Relaxed structures from a DFT study of Al(N(CH3)2)Cl2 adsorbed on Al-terminated Al3Ti(110)

They can include metastable forms and reference structures, such as a clean host or a free molecule. Learned potentials proposed many of the starting structures, and made any amorphous part.

A slab (Al67C2Cl2H6NTi18), relaxed in rev-vdW-DF2 with the first 48 atoms held:
96
Lattice="10.842 0 0 -2.7105 12.9145 0 0 0 25" pbc="T T F"
Al 1.355 2.152 6
Al 4.066 2.152 6
Al 6.776 2.152 6
Al 9.487 2.152 6
Al -1.355 6.457 6
Al 1.355 6.457 6
Al 4.066 6.457 6
Al 6.776 6.457 6
Al -1.355 10.762 6
Al 1.355 10.762 6
Al 4.066 10.762 6
Al 6.776 10.762 6
Al 0 0 7.355
Ti 2.711 0 7.355
Al 5.421 0 7.355
Ti 8.132 0 7.355
Ti 0 4.305 7.355
Al 2.71 4.305 7.355
Ti 5.421 4.305 7.355
Al 8.132 4.305 7.355
Al 0 8.61 7.355
Ti 2.711 8.61 7.355
Al 5.421 8.61 7.355
Ti 8.131 8.61 7.355
Al 1.355 2.152 8.71
Al 4.066 2.152 8.71
Al 6.776 2.152 8.71
Al 9.487 2.152 8.71
Al -1.355 6.457 8.71
Al 1.355 6.457 8.71
Al 4.066 6.457 8.71
Al 6.776 6.457 8.71
Al -1.355 10.762 8.71
Al 1.355 10.762 8.71
Al 4.066 10.762 8.71
Al 6.776 10.762 8.71
Ti 0 0 10.066
Al 2.711 0 10.066
Ti 5.421 0 10.066
Al 8.132 0 10.066
Al 0 4.305 10.066
Ti 2.71 4.305 10.066
Al 5.421 4.305 10.066
Ti 8.132 4.305 10.066
Ti 0 8.61 10.066
Al 2.711 8.61 10.066
Ti 5.421 8.61 10.066
Al 8.131 8.61 10.066
Al 6.779 2.149 11.412
Al 9.492 2.15 11.41
Al 1.361 2.157 11.409
Al 4.07 2.154 11.413
Al 1.352 6.459 11.369
Al 6.773 6.456 11.374
Al 9.484 6.454 11.404
Al -1.358 10.767 11.405
Al 1.353 10.764 11.379
Al 4.06 10.758 11.425
Al 6.774 10.762 11.384
Al 4.059 6.464 11.45
Ti 2.711 0 12.784
Ti 0.005 4.309 12.779
Ti 5.434 4.311 12.789
Ti 2.683 8.615 12.797
Ti 8.121 8.609 12.766
Ti 5.43 12.9 12.782
Al -0.036 8.613 12.905
Al 0.008 0.011 12.961
Al 2.724 4.345 13.002
Al 8.144 4.28 12.958
Al 5.409 8.599 12.958
Al 2.716 12.882 12.994
Al 6.817 6.431 13.996
Al 1.309 6.479 13.972
Al 1.311 10.739 14.003
Al 6.799 10.768 14.018
Al 6.78 2.142 14.067
Al 9.49 2.146 14.067
Al 1.365 2.155 14.061
Al 4.075 2.162 14.066
Al 9.483 6.463 14.059
Al -1.365 10.754 14.062
Al 4.112 6.463 14.232
Al 4.086 10.764 14.171
Al 2.752 8.535 15.566
N 3.916 7.028 16.153
H 5.736 8.132 16.259
H 2.264 5.713 16.495
Cl 3.927 10.396 16.513
C 5.183 7.375 16.833
H 5.819 6.478 16.939
Cl 1.038 8.532 16.92
H 3.849 5.086 17.03
C 3.224 5.994 16.959
H 4.985 7.782 17.839
H 3.011 6.367 17.974

A slab (Al67C2Cl2H6NTi18), relaxed in rev-vdW-DF2 with the first 48 atoms held:
96
Lattice="10.842 0 0 -2.7105 12.9145 0 0 0 25" pbc="T T F"
Al 1.355 2.152 6
Al 4.066 2.152 6
Al 6.776 2.152 6
Al 9.487 2.152 6
Al -1.355 6.457 6
Al 1.355 6.457 6
Al 4.066 6.457 6
Al 6.776 6.457 6
Al -1.355 10.762 6
Al 1.355 10.762 6
Al 4.066 10.762 6
Al 6.776 10.762 6
Al 0 0 7.355
Ti 2.711 0 7.355
Al 5.421 0 7.355
Ti 8.132 0 7.355
Ti 0 4.305 7.355
Al 2.71 4.305 7.355
Ti 5.421 4.305 7.355
Al 8.132 4.305 7.355
Al 0 8.61 7.355
Ti 2.711 8.61 7.355
Al 5.421 8.61 7.355
Ti 8.131 8.61 7.355
Al 1.355 2.152 8.71
Al 4.066 2.152 8.71
Al 6.776 2.152 8.71
Al 9.487 2.152 8.71
Al -1.355 6.457 8.71
Al 1.355 6.457 8.71
Al 4.066 6.457 8.71
Al 6.776 6.457 8.71
Al -1.355 10.762 8.71
Al 1.355 10.762 8.71
Al 4.066 10.762 8.71
Al 6.776 10.762 8.71
Ti 0 0 10.066
Al 2.711 0 10.066
Ti 5.421 0 10.066
Al 8.132 0 10.066
Al 0 4.305 10.066
Ti 2.71 4.305 10.066
Al 5.421 4.305 10.066
Ti 8.132 4.305 10.066
Ti 0 8.61 10.066
Al 2.711 8.61 10.066
Ti 5.421 8.61 10.066
Al 8.131 8.61 10.066
Al 1.358 2.148 11.412
Al 4.071 2.149 11.41
Al 6.782 2.157 11.409
Al 9.49 2.153 11.413
Al 1.351 6.455 11.375
Al 4.063 6.454 11.404
Al 6.773 6.459 11.367
Al 9.48 6.463 11.45
Al -1.361 10.757 11.425
Al 1.352 10.762 11.384
Al 4.063 10.767 11.405
Al 6.773 10.764 11.38
Ti 8.132 -0.001 12.784
Ti 0.012 4.31 12.789
Ti 5.425 4.309 12.778
Ti 2.699 8.609 12.766
Ti 8.103 8.614 12.797
Ti 0.009 12.899 12.782
Al 5.383 8.614 12.904
Al 5.428 0.011 12.961
Al 2.722 4.28 12.959
Al 8.143 4.344 12.999
Al -0.014 8.598 12.96
Al 8.136 12.881 12.995
Al 1.393 6.431 13.998
Al 6.726 6.479 13.968
Al 6.732 10.738 14.005
Al 1.377 10.768 14.018
Al 1.358 2.142 14.067
Al 4.068 2.145 14.067
Al 6.784 2.154 14.061
Al 9.495 2.161 14.066
Al 4.06 6.463 14.059
Al 4.056 10.754 14.062
Al -1.312 6.458 14.232
Al -1.336 10.761 14.172
Al 8.17 8.529 15.566
N 9.314 7.006 16.154
H 0.305 8.085 16.299
H 7.64 5.711 16.463
Cl -1.474 10.374 16.513
C 8.597 5.974 16.941
C -0.267 7.33 16.857
Cl 6.456 8.551 16.92
H 9.208 5.056 17.01
H 0.356 6.423 16.963
H -0.474 7.729 17.864
H 8.376 6.341 17.956
